Relaxed structures: Pnma Sb2Se3(100) on F-43m ZnSe(110)

1 cell of Sb2Se3(100) on 2 of ZnSe(110), with [010] along [1-10]; the film is strained by +0.0% and −3.0% in the plane and +1.6% along its normal. The learned potential PET-MAD placed the film on the substrate, for up to three pairs of terminations. DFT then relaxed up to 6 Å on each side of the interface, with the rest of the substrate held and the rest of the film rigid, and the same atoms of each slab alone.

The interface (16 Sb, 44 Se and 20 Zn atoms), relaxed in r2SCAN+rVV10:
80
Lattice="3.9914 0 0 0 11.2894 0 0 0 57.6" pbc="T T F"
Se 3.988 4.357 6.696
Se 3.988 10.001 6.696
Zn 1.991 3.236 7.329
Zn 1.991 8.88 7.329
Zn 0.001 5.633 8.765
Zn 0.001 11.277 8.765
Se 1.995 1.408 8.866
Se 1.995 7.052 8.866
Se 0.001 4.252 10.821
Se 0.001 9.897 10.821
Zn 1.997 2.833 10.865
Zn 1.997 8.478 10.865
Zn 0 0 12.834
Se 1.996 1.411 12.834
Zn 0 5.645 12.834
Se 1.996 7.056 12.834
Zn 1.996 2.822 14.83
Se 0 4.234 14.83
Zn 1.996 8.467 14.83
Se 0 9.878 14.83
Zn 0 0 16.826
Se 1.996 1.411 16.826
Zn 0 5.645 16.826
Se 1.996 7.056 16.826
Zn 1.996 2.822 18.821
Se 0 4.234 18.821
Zn 1.996 8.467 18.821
Se 0 9.878 18.821
Zn 3.99 0.004 20.815
Se 1.995 1.417 20.828
Zn 3.99 5.652 20.791
Se 1.994 7.069 20.826
Se 3.988 4.193 22.778
Zn 1.994 8.494 22.842
Se 3.989 9.903 22.82
Zn 1.992 2.773 22.872
Zn 0 6.05 24.265
Zn 3.982 0.136 24.723
Se 1.995 7.172 24.887
Se 1.987 1.511 24.953
Se 3.972 9.971 26.942
Sb 1.976 0.246 27.889
Se 1.972 6.897 28.29
Se 3.968 2.327 29.283
Sb 3.967 7.811 29.776
Sb 1.97 4.221 30.246
Se 1.973 10.538 30.356
Sb 3.969 0.976 31.535
Se 3.967 5.748 31.507
Se 1.972 2.837 32.448
Se 3.954 8.603 33.433
Sb 1.962 6.833 34.221
Se 1.962 0.192 34.429
Se 3.964 4.919 35.364
Sb 3.958 10.135 35.645
Sb 1.962 2.676 36.321
Se 1.959 7.908 36.602
Se 3.958 1.363 37.554
Sb 3.96 5.98 37.753
Se 1.963 4.218 38.537
Se 3.962 9.865 39.517
Sb 1.963 0.339 40.318
Se 1.958 6.977 40.519
Se 3.955 2.253 41.46
Sb 3.953 8.324 41.729
Sb 1.962 4.493 42.432
Se 1.961 10.549 42.699
Se 3.956 5.826 43.639
Sb 3.952 1.188 43.845
Se 1.956 2.951 44.641
Se 3.954 8.603 45.62
Sb 1.954 6.797 46.454
Se 1.956 0.247 46.695
Se 3.962 4.907 47.607
Sb 3.951 10.079 47.828
Sb 1.961 2.465 48.763
Se 1.961 7.952 48.775
Se 3.956 1.222 50.018
Sb 3.955 5.911 49.984
Se 1.96 4.254 50.893

The strained slab of Pnma Sb2Se3(100) alone (16 Sb and 24 Se atoms), relaxed in r2SCAN+rVV10:
40
Lattice="3.9914 0 0 0 11.2894 0 0 0 38.4" pbc="T T F"
Se 3.948 9.863 7.375
Se 1.952 6.844 8.237
Sb 1.952 0.229 8.277
Se 3.948 2.258 9.479
Sb 3.948 8.08 9.502
Sb 1.951 4.402 10.422
Se 1.952 10.522 10.65
Se 3.948 5.858 11.546
Sb 3.946 1.123 11.807
Se 1.952 2.942 12.632
Se 3.945 8.582 13.586
Sb 1.953 6.812 14.374
Se 1.953 0.171 14.582
Se 3.955 4.897 15.517
Sb 3.949 10.113 15.798
Sb 1.953 2.655 16.474
Se 1.951 7.887 16.755
Se 3.949 1.341 17.707
Sb 3.951 5.959 17.906
Se 1.954 4.197 18.69
Se 3.953 9.844 19.671
Sb 1.955 0.318 20.471
Se 1.949 6.956 20.673
Se 3.946 2.232 21.614
Sb 3.944 8.303 21.882
Sb 1.953 4.471 22.585
Se 1.952 10.528 22.852
Se 3.948 5.805 23.792
Sb 3.943 1.167 23.998
Se 1.948 2.93 24.794
Se 3.945 8.582 25.773
Sb 1.945 6.776 26.608
Se 1.947 0.226 26.848
Se 3.953 4.886 27.761
Sb 3.942 10.058 27.981
Sb 1.952 2.444 28.916
Se 1.952 7.931 28.928
Sb 3.946 5.89 30.137
Se 3.947 1.201 30.172
Se 1.951 4.233 31.046
